Relaxed structures from a DFT study of the CsCl-type IrAl(110) / about 10 Å of melt-quenched TiN / CsCl-type IrAl(110) junction

They can include metastable forms and reference structures, such as a clean host or a free molecule. Learned potentials proposed many of the starting structures, and made any amorphous part.

One of the parted halves (30 Al, 30 Ir, 35 N and 35 Ti atoms), relaxed in r2SCAN with the first 24 atoms held:
130
Lattice="8.9808 0 0 2.9936 8.4672 0 0 0 43" pbc="T T F"
Al 1.497 0 6.5
Al 4.49 0 6.5
Al 7.484 0 6.5
Ir 2.994 2.117 6.5
Ir 5.987 2.117 6.5
Ir 8.981 2.117 6.5
Al 1.497 4.234 6.5
Al 4.49 4.234 6.5
Al 7.484 4.234 6.5
Ir 2.994 6.35 6.5
Ir 5.987 6.35 6.5
Ir 8.981 6.35 6.5
Ir 0 0 8.617
Ir 2.994 0 8.617
Ir 5.987 0 8.617
Al 1.497 2.117 8.617
Al 4.49 2.117 8.617
Al 7.484 2.117 8.617
Ir 2.994 4.234 8.617
Ir 5.987 4.234 8.617
Ir 8.981 4.234 8.617
Al 4.49 6.35 8.617
Al 7.484 6.35 8.617
Al 10.478 6.35 8.617
Al 1.503 0.004 10.718
Al 4.491 0.003 10.708
Al 7.479 0.004 10.714
Ir 2.994 2.125 10.745
Ir 5.984 2.12 10.745
Ir 8.98 2.111 10.739
Al 4.499 4.237 10.711
Al 7.488 4.232 10.713
Al 10.469 4.233 10.716
Ir 2.996 6.349 10.725
Ir 5.992 6.353 10.726
Ir 8.976 6.353 10.718
Ir 8.98 0.005 12.813
Ir 8.976 4.237 12.814
Ir 3.007 4.251 12.831
Ir 5.99 4.253 12.824
Al 10.468 6.355 12.816
Ir 6.004 8.463 12.825
Ir 8.962 8.45 12.825
Al 1.505 2.122 12.897
Al 4.46 2.11 12.894
Al 7.47 2.127 12.88
Al 7.473 6.345 12.876
Al 4.501 6.367 12.853
Al 1.542 0.028 14.895
Al 1.574 4.226 14.89
Al 4.544 4.218 14.918
Ir 2.957 6.472 14.936
Al 7.437 0.063 14.963
Ir 5.955 2.117 14.962
Ir 8.934 2.123 14.974
Ir 9.017 6.302 14.965
Ir 2.999 2.103 15.086
Al 7.429 4.21 15.133
Ir 5.948 6.356 15.051
Al 7.573 8.45 15.103
N 2.643 5.172 16.655
Ti 0.285 0.536 17.238
Ti 7.229 2.298 17.175
Ti 7.596 6.083 17.152
Ti 10.38 6.659 17.195
Ti 9.576 3.906 17.293
Ti 4.302 6.118 17.269
Ti 2.995 0.097 17.355
N 7.399 4.195 17.352
Ti 3.541 3.137 17.504
N 7.428 0.108 17.651
Ti 5.497 0.379 18.257
N 9.011 2.146 18.422
N 4.637 4.597 18.448
N 9.262 5.666 18.418
N 4.369 7.892 18.404
N 3.747 1.466 18.587
N 6.943 7.223 18.601
N 2.064 3.591 18.67
N 6.261 2.184 18.907
Ti 6.323 4.051 19.241
Ti 1.868 1.687 19.575
Ti 7.843 1.016 19.73
Ti 9.327 3.931 19.81
Ti 8.207 6.593 19.908
Ti 3.258 4.406 20.015
Ti 5.417 7.298 20.056
N 8.946 8.444 20.113
Ti 4.894 1.82 20.465
N 7.721 4.689 20.6
N 4.243 6 20.858
N 9.157 2.274 21.042
N 3.094 2.79 21.015
N 10.513 5.019 21.048
N 2.191 0.379 21.095
N 11.29 7.927 21.237
N 5.571 3.55 21.275
N 6.886 6.878 21.568
Ti 7.419 2.999 22.04
Ti 2.737 6.185 22.034
Ti 0.463 0.672 22.136
Ti 5.704 5.318 22.143
Ti 9.526 8.462 22.063
Ti 1.485 3.414 22.236
N 4.904 1.186 22.412
Ti 8.617 5.558 22.445
Ti 6.34 8.414 22.646
Ti 4.155 3.053 22.719
N 7.62 1.267 23.19
N 4.171 5.118 23.469
N 9.061 7.268 23.486
N 7.187 4.823 23.601
N 10.123 4.882 23.662
N 1.447 0.14 23.803
Ti 5.633 1.356 24.347
Ti 2.696 4.209 24.607
Ti 4.102 6.837 24.73
N 4.075 0.086 24.793
Ti 2.661 1.475 24.801
N 4.204 2.793 24.804
Ti 8.635 1.167 24.88
Ti 5.756 4.171 24.878
Ti 10.15 6.585 24.91
Ti 8.635 4.034 24.96
Ti 7.241 6.62 24.974
N 1.118 2.645 25.185
N 7.103 2.678 25.313
N 11.488 7.844 25.536
N 5.593 5.951 25.672
N 8.693 5.731 25.879

One of the parted halves (30 Al and 30 Ir atoms), relaxed in r2SCAN with the first 24 atoms held:
60
Lattice="8.9808 0 0 2.9936 8.4672 0 0 0 43" pbc="T T F"
Ir 2.864 0.467 33.631
Ir 5.857 0.467 33.631
Ir 8.851 0.467 33.631
Al 1.367 2.584 33.631
Al 4.36 2.584 33.631
Al 7.354 2.584 33.631
Ir 2.864 4.701 33.631
Ir 5.857 4.701 33.631
Ir 8.851 4.701 33.631
Al 4.36 6.818 33.631
Al 7.354 6.818 33.631
Al 10.348 6.818 33.631
Al 1.367 0.467 35.747
Al 4.36 0.467 35.747
Al 7.354 0.467 35.747
Ir 2.864 2.584 35.747
Ir 5.857 2.584 35.747
Ir 8.851 2.584 35.747
Al 4.36 4.701 35.747
Al 7.354 4.701 35.747
Al 10.348 4.701 35.747
Ir 2.864 6.818 35.747
Ir 5.857 6.818 35.747
Ir 8.851 6.818 35.747
Al 1.365 0.468 27.16
Al 4.362 0.468 27.159
Al 7.354 0.469 27.159
Al 4.36 4.702 27.16
Al 7.355 4.703 27.159
Al 10.346 4.701 27.16
Ir 2.863 2.586 27.385
Ir 5.858 2.586 27.386
Ir 8.85 2.586 27.385
Ir 2.862 6.818 27.385
Ir 5.857 6.818 27.384
Ir 8.852 6.819 27.385
Al 1.366 2.585 29.368
Al 4.36 2.585 29.369
Al 7.354 2.585 29.369
Al 4.36 6.819 29.368
Al 7.354 6.819 29.368
Al 10.347 6.819 29.368
Ir 2.864 0.468 29.456
Ir 5.857 0.468 29.457
Ir 8.851 0.468 29.457
Ir 2.863 4.702 29.457
Ir 5.857 4.702 29.457
Ir 8.851 4.702 29.458
Al 1.367 0.468 31.52
Al 4.36 0.468 31.52
Al 7.354 0.468 31.52
Ir 2.863 2.585 31.527
Ir 5.857 2.585 31.527
Ir 8.851 2.584 31.527
Al 4.36 4.701 31.52
Al 7.354 4.701 31.521
Al 10.347 4.701 31.521
Ir 2.864 6.818 31.527
Ir 5.857 6.818 31.527
Ir 8.851 6.819 31.527

One of the parted halves (30 Al and 30 Ir atoms), relaxed in r2SCAN with the first 24 atoms held:
60
Lattice="8.9808 0 0 2.9936 8.4672 0 0 0 43" pbc="T T F"
Al 1.497 0 6.5
Al 4.49 0 6.5
Al 7.484 0 6.5
Ir 2.994 2.117 6.5
Ir 5.987 2.117 6.5
Ir 8.981 2.117 6.5
Al 1.497 4.234 6.5
Al 4.49 4.234 6.5
Al 7.484 4.234 6.5
Ir 2.994 6.35 6.5
Ir 5.987 6.35 6.5
Ir 8.981 6.35 6.5
Ir 0 0 8.617
Ir 2.994 0 8.617
Ir 5.987 0 8.617
Al 1.497 2.117 8.617
Al 4.49 2.117 8.617
Al 7.484 2.117 8.617
Ir 2.994 4.234 8.617
Ir 5.987 4.234 8.617
Ir 8.981 4.234 8.617
Al 4.49 6.35 8.617
Al 7.484 6.35 8.617
Al 10.478 6.35 8.617
Ir 2.994 2.114 10.72
Ir 5.987 2.114 10.721
Ir 8.981 2.113 10.72
Al 1.497 4.231 10.727
Al 4.49 4.231 10.727
Al 7.484 4.231 10.727
Ir 2.993 6.347 10.72
Ir 5.987 6.348 10.72
Ir 8.981 6.347 10.72
Al 4.49 8.464 10.727
Al 7.484 8.464 10.727
Al 10.478 8.464 10.727
Ir 2.993 4.229 12.791
Ir 5.987 4.229 12.79
Ir 8.981 4.228 12.791
Ir 2.994 8.462 12.791
Ir 5.987 8.463 12.79
Ir 8.981 8.462 12.79
Al 1.497 2.112 12.88
Al 4.49 2.112 12.88
Al 7.484 2.112 12.88
Al 4.49 6.346 12.879
Al 7.484 6.346 12.879
Al 10.477 6.346 12.879
Ir 2.994 2.111 14.863
Ir 5.987 2.111 14.863
Ir 8.979 2.109 14.864
Ir 2.994 6.344 14.863
Ir 5.987 6.345 14.862
Ir 8.981 6.344 14.863
Al 1.496 4.227 15.087
Al 4.492 4.228 15.089
Al 7.483 4.228 15.089
Al 4.491 8.462 15.089
Al 7.484 8.461 15.09
Al 10.476 8.46 15.088

One of the parted halves (30 Al, 30 Ir, 35 N and 35 Ti atoms), relaxed in r2SCAN with the first 24 atoms held:
130
Lattice="8.9808 0 0 2.9936 8.4672 0 0 0 43" pbc="T T F"
Al 1.093 0.377 33.907
Al 4.086 0.377 33.907
Al 7.08 0.377 33.907
Ir 2.59 2.494 33.907
Ir 5.583 2.494 33.907
Ir 8.577 2.494 33.907
Al 4.086 4.61 33.907
Al 7.08 4.61 33.907
Al 10.074 4.61 33.907
Ir 2.59 6.727 33.907
Ir 5.583 6.727 33.907
Ir 8.577 6.727 33.907
Ir 2.59 0.377 36.024
Ir 5.583 0.377 36.024
Ir 8.577 0.377 36.024
Al 1.093 2.494 36.024
Al 4.086 2.494 36.024
Al 7.08 2.494 36.024
Ir 2.59 4.61 36.024
Ir 5.583 4.61 36.024
Ir 8.577 4.61 36.024
Al 4.086 6.727 36.024
Al 7.08 6.727 36.024
Al 10.074 6.727 36.024
N 8.779 5.783 16.803
N 3.53 6.715 16.807
N 5.714 3.818 16.858
N 10.011 8.295 16.971
Ti 9.098 4.014 17.068
Ti 8.832 0.394 17.164
N 2.1 4.08 17.268
Ti 4.037 4.753 17.269
Ti 10.658 6.273 17.319
Ti 2.868 2.116 17.52
Ti 6.223 2.062 17.457
N 1.793 0.589 17.65
N 4.539 1.081 17.635
Ti 8.312 7.707 17.63
Ti 5.161 7.169 17.726
Ti 6.652 4.661 18.457
N 6.876 6.594 18.675
N 8.427 1.143 18.864
N 8.589 4.17 18.993
N 4.685 5.419 18.961
N 6.079 2.783 19.303
N 10.663 6.164 19.275
Ti 1.621 3.756 19.423
N 8.773 8.071 19.571
Ti 1.409 0.886 19.659
Ti 4.703 1.202 19.758
Ti 10.667 8.271 19.924
Ti 8.62 6.111 20.043
Ti 4.674 3.925 20.268
Ti 7.904 2.791 20.359
Ti 5.572 6.808 20.381
N 3.086 0.323 20.48
N 0.844 2.315 20.887
Ti 2.655 5.927 20.939
N 2.754 3.991 21.015
N 3.539 7.803 21.044
N 7.403 1.01 21.461
N 7.318 6.826 21.625
N 4.674 2.185 21.673
N 4.698 5.438 21.691
N 9.883 5.836 21.743
Ti 10.024 3.775 22.213
Ti 3.795 0.256 22.325
Ti 9.134 0.874 22.327
N 7.762 3.573 22.258
Ti 6.594 5.134 22.442
Ti 6.258 1.829 22.734
Ti 3.906 3.774 22.852
Ti 8.819 6.845 22.942
Ti 4.071 6.637 23.293
N 5.442 0.199 23.615
N 2.495 4.777 23.723
N 0.808 2.23 23.83
N 11.455 8.012 23.898
N 5.601 8.122 23.869
N 5.261 4.696 23.98
N 7.635 5.681 24.035
Ti 8.238 3.644 24.295
N 3.819 2.397 24.472
N 6.852 2.295 24.664
Ti 2.044 3.266 24.957
Ti 0.981 0.269 25.139
Ti 7.003 0.356 25.12
Ti 3.934 0.566 25.143
Ti 11.127 6.093 25.132
Ti 5.891 6.292 25.087
Ti 5.336 3.311 25.298
N 4.008 6.697 25.348
N 9.519 4.554 25.529
Ti 8.549 6.29 25.621
Al 4.059 6.653 27.29
Ir 5.529 0.404 27.422
Ir 2.534 0.399 27.455
Ir 8.559 0.431 27.468
Al 7.119 2.501 27.542
Ir 5.633 4.561 27.532
Al 1.097 2.471 27.625
Al 4.021 2.497 27.637
Ir 2.61 4.592 27.616
Ir 8.708 4.608 27.57
Al 6.963 6.758 27.637
Al 10.172 6.814 27.65
Al 1.08 0.373 29.635
Al 4.076 0.374 29.631
Al 7.073 0.385 29.626
Al 4.102 4.615 29.626
Al 7.087 4.607 29.632
Ir 2.585 2.465 29.741
Ir 5.587 2.476 29.704
Ir 8.573 2.494 29.724
Al 10.099 4.612 29.678
Ir 2.612 6.747 29.713
Ir 5.562 6.742 29.702
Ir 8.574 6.732 29.687
Ir 2.586 0.375 31.802
Ir 5.583 0.368 31.781
Ir 8.573 0.381 31.794
Al 1.087 2.493 31.825
Al 4.093 2.488 31.817
Al 7.077 2.494 31.816
Ir 2.598 4.609 31.793
Ir 5.584 4.61 31.781
Ir 8.576 4.622 31.789
Al 4.088 6.732 31.824
Al 7.071 6.731 31.802
Al 10.081 6.73 31.804
